Relaxed structures: R3m RbIO3(11-20) on P-4m2 AlGaAs2(112) [zincblende (110)]

3 cells of RbIO3(11-20) on 2 of AlGaAs2(112), with [2-201] along [11-1]; the film is strained by +3.5% and +3.1% in the plane and −2.1% along its normal. The learned potential PET-MAD placed the film on the substrate, for up to three pairs of terminations. DFT then relaxed up to 6 Å on each side of the interface, with the rest of the substrate held and the rest of the film rigid, and the same atoms of each slab alone.

The interface (22 Al, 44 As, 22 Ga, 18 I, 54 O and 18 Rb atoms), relaxed in r2SCAN+rVV10:
178
Lattice="0 8.0066 0 -11.3021 0 0 0 0 53.76" pbc="T T F"
As -7.258 1.961 7.039
As -1.607 1.961 7.039
As -7.23 5.956 7.048
As -1.579 5.956 7.048
Ga -6.07 3.949 7.725
Ga -0.419 3.949 7.725
Al -6.07 7.971 7.713
Al -0.419 7.971 7.713
Ga -8.463 1.949 9.198
Ga -2.812 1.949 9.198
Al -8.463 5.964 9.172
Al -2.811 5.964 9.172
As -9.878 3.96 9.297
As -4.227 3.96 9.297
As -9.885 7.957 9.283
As -4.234 7.957 9.283
As -7.097 5.951 11.246
As -1.446 5.951 11.246
As -7.082 1.963 11.265
As -1.431 1.963 11.265
Al -5.661 3.962 11.293
Al -0.01 3.962 11.293
Ga -5.672 7.954 11.291
Ga -0.021 7.954 11.291
Al -8.477 1.95 13.274
Al -2.825 1.95 13.274
As -9.889 3.95 13.271
As -4.238 3.95 13.271
Ga -8.477 5.953 13.274
Ga -2.825 5.953 13.274
As -9.889 7.957 13.276
As -4.238 7.957 13.276
As -7.064 1.955 15.273
As -1.413 1.955 15.273
Ga -5.651 3.959 15.275
Ga 0 3.959 15.275
As -7.064 5.963 15.277
As -1.413 5.963 15.277
Al -5.651 7.962 15.275
Al 0 7.962 15.275
Ga -8.477 1.965 17.277
Ga -2.825 1.965 17.277
As -9.889 3.969 17.279
As -4.238 3.969 17.279
Al -8.477 5.968 17.277
Al -2.825 5.968 17.277
As -9.889 7.968 17.275
As -4.238 7.968 17.275
As -7.064 1.974 19.281
As -1.413 1.974 19.281
Al -5.651 3.974 19.279
Al 0 3.974 19.279
As -7.064 5.973 19.276
As -1.413 5.973 19.276
Ga -5.651 7.977 19.279
Ga 0 7.977 19.279
Al -8.477 1.98 21.28
Al -2.825 1.98 21.28
As -9.889 3.979 21.278
As -4.238 3.979 21.278
Ga -8.477 5.983 21.28
Ga -2.825 5.983 21.28
As -9.889 7.987 21.282
As -4.238 7.987 21.282
As -7.083 1.968 23.308
As -1.423 1.973 23.27
Ga -11.277 3.952 23.319
Ga -5.677 3.974 23.255
As -7.113 5.958 23.302
As -1.381 5.971 23.276
Al -11.301 7.995 23.264
Al -5.689 7.954 23.264
As -4.241 3.973 25.223
As -4.223 7.935 25.224
As -9.868 7.998 25.248
Ga -2.835 1.951 25.273
Al -2.791 5.946 25.271
Al -8.533 5.95 25.322
Ga -8.42 1.996 25.386
As -9.942 3.939 25.422
Ga -0.18 0.018 27.053
Ga -5.8 7.887 27.053
Al -5.699 4.143 27.159
Al -0.296 3.82 27.289
As -1.707 1.867 27.389
As -7.279 6.013 27.39
As -1.544 5.95 27.364
As -6.998 2.013 27.465
O -10.146 0.018 28.638
O -4.551 4.371 28.574
O -4.706 7.334 28.906
O -10.791 3.631 28.952
I -8.584 0.289 29.561
I -3.913 5.822 29.573
Rb -3.931 1.879 30.021
Rb -7.83 4.282 30.242
Rb -0.429 6.683 30.416
O -1.037 1.4 30.474
O -9.179 1.724 30.542
I -0.171 2.978 30.566
O -1.638 4.04 30.715
O -8.812 7.059 30.929
O -5.062 5.468 30.956
O -6.264 2.24 31.925
O -10.173 4.798 32.039
O -2.783 7.511 31.993
Rb -5.672 7.353 33.122
I -2.017 0.656 33.164
O -3.278 1.963 33.226
I -5.71 3.38 33.212
O -7.092 4.561 33.249
I -9.518 6.035 33.197
O -10.9 7.219 33.267
Rb -9.22 2.057 33.39
Rb -1.876 4.833 33.449
O -6.152 2.404 34.682
O -9.919 5.073 34.682
O -2.385 7.742 34.682
O -0.496 2.403 35.005
O -4.263 5.072 35.005
O -8.03 7.741 35.005
I -7.528 0.793 36.389
O -9.007 1.904 36.387
Rb -3.646 2.147 36.389
I -11.295 3.462 36.389
O -1.472 4.572 36.387
Rb -7.414 4.816 36.389
I -3.761 6.131 36.389
O -5.24 7.241 36.387
Rb -11.181 7.485 36.389
O -0.501 2.404 37.772
O -4.268 5.073 37.772
O -8.036 7.742 37.772
O -6.147 2.403 38.095
O -9.914 5.072 38.095
O -2.379 7.741 38.095
I -1.877 0.793 39.479
O -3.356 1.904 39.477
Rb -9.297 2.147 39.479
I -5.644 3.462 39.479
O -7.124 4.572 39.477
Rb -1.763 4.816 39.479
I -9.412 6.131 39.479
O -10.891 7.241 39.477
Rb -5.53 7.485 39.479
O -6.152 2.404 40.862
O -9.919 5.073 40.862
O -2.385 7.742 40.862
O -0.496 2.403 41.185
O -4.263 5.072 41.185
O -8.03 7.741 41.185
I -7.487 0.799 42.579
O -8.845 2.03 42.576
Rb -3.588 2.177 42.554
I -11.255 3.468 42.579
O -1.31 4.699 42.576
Rb -7.355 4.846 42.554
I -3.72 6.137 42.579
O -5.077 7.368 42.576
Rb -11.123 7.515 42.554
O -0.488 2.463 44.015
O -4.256 5.132 44.015
O -8.023 7.801 44.015
O -6.024 2.533 44.07
O -9.791 5.202 44.07
O -2.256 7.871 44.07
Rb -9.389 2.066 45.621
Rb -1.854 4.735 45.621
Rb -5.621 7.404 45.621
I -2.047 0.592 45.73
O -3.279 1.946 45.683
I -5.814 3.261 45.73
O -7.047 4.614 45.683
I -9.581 5.93 45.73
O -10.814 7.283 45.683
O -6.655 1.991 46.716
O -10.422 4.66 46.716
O -2.888 7.328 46.716

The strained slab of R3m RbIO3(11-20) alone (18 I, 54 O and 18 Rb atoms), relaxed in r2SCAN+rVV10:
90
Lattice="0 8.0066 0 -11.3021 0 0 0 0 30.72" pbc="T T F"
O -1.079 1.916 6.6
O -4.846 4.584 6.6
O -8.614 7.254 6.6
I -7.802 0.508 7.593
O -9.052 1.829 7.642
I -0.268 3.176 7.593
O -1.517 4.497 7.642
I -4.035 5.845 7.593
O -5.284 7.166 7.641
Rb -3.832 1.964 7.679
Rb -7.599 4.634 7.68
Rb -0.064 7.302 7.68
O -0.499 2.433 9.226
O -4.267 5.102 9.226
O -8.034 7.77 9.226
O -6.248 2.336 9.287
O -10.015 5.005 9.287
O -2.481 7.674 9.287
I -1.959 0.67 10.716
O -3.314 1.883 10.711
I -5.726 3.338 10.716
O -7.082 4.551 10.71
I -9.494 6.008 10.716
O -10.849 7.22 10.711
Rb -9.365 2.052 10.756
Rb -1.83 4.721 10.756
Rb -5.597 7.389 10.756
O -6.269 2.287 12.103
O -10.036 4.956 12.103
O -2.501 7.625 12.103
O -0.612 2.286 12.426
O -4.38 4.955 12.426
O -8.147 7.624 12.426
I -7.645 0.676 13.81
O -9.124 1.787 13.807
Rb -3.763 2.03 13.81
I -0.11 3.345 13.81
O -1.589 4.455 13.807
Rb -7.53 4.699 13.81
I -3.877 6.014 13.81
O -5.357 7.124 13.807
Rb -11.298 7.368 13.81
O -0.618 2.287 15.193
O -4.385 4.956 15.193
O -8.152 7.625 15.193
O -6.263 2.286 15.516
O -10.031 4.955 15.516
O -2.496 7.624 15.516
I -1.994 0.676 16.9
O -3.473 1.787 16.897
Rb -9.414 2.03 16.9
I -5.761 3.345 16.9
O -7.24 4.455 16.897
Rb -1.879 4.699 16.9
I -9.528 6.014 16.9
O -11.008 7.124 16.897
Rb -5.647 7.368 16.9
O -6.269 2.287 18.283
O -10.036 4.956 18.283
O -2.501 7.625 18.283
O -0.612 2.286 18.606
O -4.38 4.955 18.606
O -8.147 7.624 18.606
I -7.604 0.682 20
O -8.962 1.913 19.996
Rb -3.705 2.06 19.974
I -0.069 3.351 20
O -1.427 4.582 19.996
Rb -7.472 4.729 19.974
I -3.837 6.02 20
O -5.194 7.251 19.996
Rb -11.239 7.398 19.974
O -0.605 2.346 21.436
O -4.372 5.015 21.436
O -8.14 7.684 21.436
O -6.14 2.416 21.491
O -9.908 5.085 21.491
O -2.373 7.754 21.491
Rb -9.505 1.949 23.041
Rb -1.971 4.618 23.041
Rb -5.738 7.287 23.041
O -3.396 1.829 23.104
O -7.164 4.497 23.104
O -10.931 7.166 23.104
I -2.163 0.475 23.151
I -5.931 3.144 23.151
I -9.698 5.813 23.151
O -6.772 1.874 24.137
O -10.539 4.543 24.137
O -3.004 7.211 24.137
